Relaxed structures: CsAc2F7

Films of CsAc2F7 with (100) faces were cut to different thicknesses. Each has the bulk's composition, and bare surfaces. Indices refer to the conventional cell of the ordered crystal (Cmmm). The in-plane lattice was held at the bulk's, and all atoms relaxed.

CsAc2F7 (Cmmm), relaxed in PBEsol:
{"group": "Cmmm", "cell": {"a": 7.756, "b": 12.355, "c": 4.773}, "sites": [["Ac", "4j", 0, 0.3053, 0.5], ["Cs", "2a", 0, 0, 0], ["F", "2c", 0, 0.5, 0.5], ["F", "4i", 0, 0.278, 0], ["F", "8q", 0.1903, 0.1449, 0.5]]}

CsAc2F7 (Cmmm), relaxed in r2SCAN:
{"group": "Cmmm", "cell": {"a": 7.813, "b": 12.422, "c": 4.8}, "sites": [["Ac", "4j", 0, 0.3051, 0.5], ["Cs", "2a", 0, 0, 0], ["F", "2c", 0, 0.5, 0.5], ["F", "4i", 0, 0.2753, 0], ["F", "8q", 0.1907, 0.1446, 0.5]]}

The (100) surface of CsAc2F7 (Cmmm), 3.9 Å film, relaxed in HSE06:
10
Lattice="4.8227 0 0 0 12.5408 0 0 0 15.9522" pbc="T T F"
F 2.411 4.144 6.455
F 2.411 8.396 6.455
F 2.411 0 7.976
F 0 2.338 7.976
Ac 2.411 2.494 7.976
Cs 0 6.27 7.976
Ac 2.411 10.046 7.976
F 0 10.203 7.976
F 2.411 4.144 9.497
F 2.411 8.396 9.497

The (100) surface of CsAc2F7 (Cmmm), 3.9 Å film, relaxed in PBEsol:
10
Lattice="4.7733 0 0 0 12.3554 0 0 0 15.9522" pbc="T T F"
F 2.387 4.138 6.468
F 2.387 8.218 6.468
F 2.387 0 7.976
F 0 2.344 7.976
Ac 2.387 2.484 7.976
Cs 0 6.178 7.976
Ac 2.387 9.871 7.976
F 0 10.012 7.976
F 2.387 4.138 9.484
F 2.387 8.218 9.484

The (100) surface of CsAc2F7 (Cmmm), 3.9 Å film, relaxed in r2SCAN:
10
Lattice="4.7994 0 0 0 12.4208 0 0 0 15.9522" pbc="T T F"
F 2.4 4.178 6.468
F 2.4 8.242 6.468
F 2.4 0 7.976
F 0 2.358 7.976
Ac 2.4 2.507 7.976
Cs 0 6.21 7.976
Ac 2.4 9.914 7.976
F 0 10.062 7.976
F 2.4 4.178 9.484
F 2.4 8.242 9.484

The (100) surface of CsAc2F7 (Cmmm), 7.8 Å film, relaxed in HSE06:
20
Lattice="4.8227 0 0 0 12.5408 0 0 0 19.8302" pbc="T T F"
F 2.411 4.203 6.503
F 2.411 8.338 6.503
Cs 0 6.27 6.886
F 2.411 0 7.4
F 0 2.446 7.868
F 0 10.095 7.868
Ac 2.411 2.415 7.989
Ac 2.411 10.126 7.989
F 2.411 4.389 9.475
F 2.411 8.151 9.475
F 2.411 1.881 10.355
F 2.411 10.66 10.355
Ac 2.411 3.856 11.841
Ac 2.411 8.685 11.841
F 0 3.825 11.962
F 0 8.716 11.962
F 2.411 6.27 12.431
Cs 0 0 12.944
F 2.411 2.068 13.327
F 2.411 10.473 13.327

The (100) surface of CsAc2F7 (Cmmm), 7.8 Å film, relaxed in PBEsol:
20
Lattice="4.7733 0 0 0 12.3554 0 0 0 19.8302" pbc="T T F"
F 2.387 4.198 6.542
F 2.387 8.157 6.542
Cs 0 6.178 6.938
F 2.387 0 7.395
F 0 2.475 7.853
F 0 9.88 7.853
Ac 2.387 2.397 7.996
Ac 2.387 9.958 7.996
F 2.387 4.346 9.489
F 2.387 8.01 9.489
F 2.387 1.832 10.342
F 2.387 10.523 10.342
Ac 2.387 3.78 11.834
Ac 2.387 8.575 11.834
F 0 3.702 11.977
F 0 8.653 11.977
F 2.387 6.178 12.436
Cs 0 0 12.893
F 2.387 1.979 13.289
F 2.387 10.376 13.289

The (100) surface of CsAc2F7 (Cmmm), 7.8 Å film, relaxed in r2SCAN:
20
Lattice="4.7994 0 0 0 12.4208 0 0 0 19.8302" pbc="T T F"
F 2.4 4.228 6.532
F 2.4 8.192 6.532
Cs 0 6.21 7.074
F 2.4 0 7.366
F 0 2.541 7.889
F 0 9.88 7.889
Ac 2.4 2.415 7.98
Ac 2.4 10.006 7.98
F 2.4 4.379 9.487
F 2.4 8.042 9.487
F 2.4 1.831 10.343
F 2.4 10.589 10.343
Ac 2.4 3.795 11.85
Ac 2.4 8.626 11.85
F 0 3.669 11.941
F 0 8.752 11.941
F 2.4 6.21 12.464
Cs 0 0 12.756
F 2.4 1.982 13.298
F 2.4 10.439 13.298

The (100) surface of CsAc2F7 (Cmmm), 11.6 Å film, relaxed in HSE06:
30
Lattice="4.8227 0 0 0 12.5408 0 0 0 23.7081" pbc="T T F"
F 2.411 4.189 6.481
F 2.411 8.352 6.481
Cs 0 6.27 6.908
F 2.411 0 7.384
F 0 2.364 7.898
F 0 10.176 7.898
Ac 2.411 2.406 7.975
Ac 2.411 10.135 7.975
F 2.411 4.328 9.449
F 2.411 8.212 9.449
F 2.411 1.778 10.354
F 2.411 10.763 10.354
Cs 0 0 11.854
F 0 3.468 11.854
Ac 2.411 3.841 11.854
F 2.411 6.27 11.854
Ac 2.411 8.7 11.854
F 0 9.073 11.854
F 2.411 1.778 13.354
F 2.411 10.763 13.354
F 2.411 4.328 14.259
F 2.411 8.212 14.259
Ac 2.411 2.406 15.733
Ac 2.411 10.135 15.733
F 0 2.364 15.811
F 0 10.176 15.811
F 2.411 0 16.324
Cs 0 6.27 16.8
F 2.411 4.189 17.228
F 2.411 8.352 17.228

The (100) surface of CsAc2F7 (Cmmm), 11.6 Å film, relaxed in PBEsol:
30
Lattice="4.7733 0 0 0 12.3554 0 0 0 23.7081" pbc="T T F"
F 2.387 4.181 6.528
F 2.387 8.174 6.528
Cs 0 6.178 6.937
F 2.387 0 7.391
F 0 2.381 7.877
F 0 9.975 7.877
Ac 2.387 2.386 7.995
Ac 2.387 9.969 7.995
F 2.387 4.283 9.473
F 2.387 8.072 9.473
F 2.387 1.725 10.356
F 2.387 10.63 10.356
Cs 0 0 11.854
F 0 3.329 11.854
Ac 2.387 3.763 11.854
F 2.387 6.178 11.854
Ac 2.387 8.593 11.854
F 0 9.027 11.854
F 2.387 1.725 13.352
F 2.387 10.63 13.352
F 2.387 4.283 14.235
F 2.387 8.072 14.235
Ac 2.387 2.386 15.713
Ac 2.387 9.969 15.713
F 0 2.381 15.831
F 0 9.975 15.831
F 2.387 0 16.318
Cs 0 6.178 16.772
F 2.387 4.181 17.18
F 2.387 8.174 17.18

The (100) surface of CsAc2F7 (Cmmm), 11.6 Å film, relaxed in r2SCAN:
30
Lattice="4.7994 0 0 0 12.4208 0 0 0 23.7081" pbc="T T F"
F 2.4 4.21 6.515
F 2.4 8.211 6.515
Cs 0 6.21 7.11
F 2.4 0 7.336
F 0 2.427 7.939
F 0 9.994 7.939
Ac 2.4 2.399 7.968
Ac 2.4 10.022 7.968
F 2.4 4.321 9.456
F 2.4 8.099 9.456
F 2.4 1.732 10.345
F 2.4 10.688 10.345
Cs 0 0 11.854
F 0 3.331 11.854
Ac 2.4 3.78 11.854
F 2.4 6.21 11.854
Ac 2.4 8.641 11.854
F 0 9.09 11.854
F 2.4 1.732 13.363
F 2.4 10.688 13.363
F 2.4 4.321 14.252
F 2.4 8.099 14.252
Ac 2.4 2.399 15.74
Ac 2.4 10.022 15.74
F 0 2.427 15.77
F 0 9.994 15.77
F 2.4 0 16.372
Cs 0 6.21 16.598
F 2.4 4.21 17.194
F 2.4 8.211 17.194

The (100) surface of CsAc2F7 (Cmmm), 15.5 Å film, relaxed in HSE06:
40
Lattice="4.8227 0 0 0 12.5408 0 0 0 27.5861" pbc="T T F"
F 2.411 4.188 6.466
F 2.411 8.353 6.466
Cs 0 6.27 6.886
F 2.411 0 7.366
F 0 2.375 7.883
F 0 10.165 7.883
Ac 2.411 2.406 7.961
Ac 2.411 10.135 7.961
F 2.411 4.333 9.435
F 2.411 8.208 9.435
F 2.411 1.785 10.34
F 2.411 10.756 10.34
Ac 2.411 3.843 11.838
Ac 2.411 8.698 11.838
F 0 3.536 11.871
F 2.411 6.27 11.885
F 0 9.005 11.871
Cs 0 0 11.953
F 2.411 1.844 13.32
F 2.411 10.696 13.32
F 2.411 4.426 14.266
F 2.411 8.115 14.266
Cs 0 6.27 15.633
F 2.411 0 15.702
Ac 2.411 2.427 15.748
F 0 2.735 15.715
F 0 9.806 15.715
Ac 2.411 10.114 15.748
F 2.411 4.485 17.246
F 2.411 8.056 17.246
F 2.411 1.937 18.151
F 2.411 10.604 18.151
Ac 2.411 3.865 19.625
Ac 2.411 8.676 19.625
F 0 3.895 19.703
F 0 8.646 19.703
F 2.411 6.27 20.22
Cs 0 0 20.7
F 2.411 2.083 21.12
F 2.411 10.458 21.12

The (100) surface of CsAc2F7 (Cmmm), 15.5 Å film, relaxed in PBEsol:
40
Lattice="4.7733 0 0 0 12.3554 0 0 0 27.5861" pbc="T T F"
F 2.387 4.18 6.533
F 2.387 8.175 6.533
Cs 0 6.178 6.963
F 2.387 0 7.382
F 0 2.392 7.895
F 0 9.963 7.895
Ac 2.387 2.384 7.997
Ac 2.387 9.971 7.997
F 2.387 4.29 9.473
F 2.387 8.065 9.473
F 2.387 1.733 10.357
F 2.387 10.623 10.357
F 0 3.388 11.881
Ac 2.387 3.767 11.852
F 2.387 6.178 11.892
Ac 2.387 8.589 11.852
F 0 8.968 11.881
Cs 0 0 11.959
F 2.387 1.789 13.329
F 2.387 10.567 13.329
F 2.387 4.389 14.257
F 2.387 7.966 14.257
Cs 0 6.178 15.627
F 2.387 0 15.694
Ac 2.387 2.411 15.734
F 0 2.79 15.706
F 0 9.566 15.706
Ac 2.387 9.945 15.734
F 2.387 4.445 17.229
F 2.387 7.911 17.229
F 2.387 1.887 18.113
F 2.387 10.468 18.113
Ac 2.387 3.793 19.589
Ac 2.387 8.562 19.589
F 0 3.785 19.691
F 0 8.57 19.691
F 2.387 6.178 20.205
Cs 0 0 20.623
F 2.387 1.998 21.053
F 2.387 10.358 21.053

The (100) surface of CsAc2F7 (Cmmm), 15.5 Å film, relaxed in r2SCAN:
40
Lattice="4.7994 0 0 0 12.4208 0 0 0 27.5861" pbc="T T F"
F 2.4 4.208 6.494
F 2.4 8.213 6.494
Cs 0 6.21 7.067
F 2.4 0 7.32
F 0 2.439 7.91
F 0 9.981 7.91
Ac 2.4 2.399 7.952
Ac 2.4 10.022 7.952
F 2.4 4.326 9.44
F 2.4 8.095 9.44
F 2.4 1.74 10.33
F 2.4 10.681 10.33
Ac 2.4 3.784 11.838
Ac 2.4 8.636 11.838
Cs 0 0 11.939
F 0 3.38 11.871
F 2.4 6.21 11.877
F 0 9.041 11.871
F 2.4 1.795 13.329
F 2.4 10.626 13.329
F 2.4 4.416 14.257
F 2.4 8.005 14.257
Cs 0 6.21 15.647
F 2.4 0 15.709
Ac 2.4 2.426 15.749
F 0 2.83 15.715
F 0 9.59 15.715
Ac 2.4 9.995 15.749
F 2.4 4.47 17.256
F 2.4 7.951 17.256
F 2.4 1.885 18.146
F 2.4 10.536 18.146
Ac 2.4 3.811 19.634
Ac 2.4 8.61 19.634
F 0 3.771 19.676
F 0 8.65 19.676
F 2.4 6.21 20.267
Cs 0 0 20.519
F 2.4 2.002 21.092
F 2.4 10.419 21.092
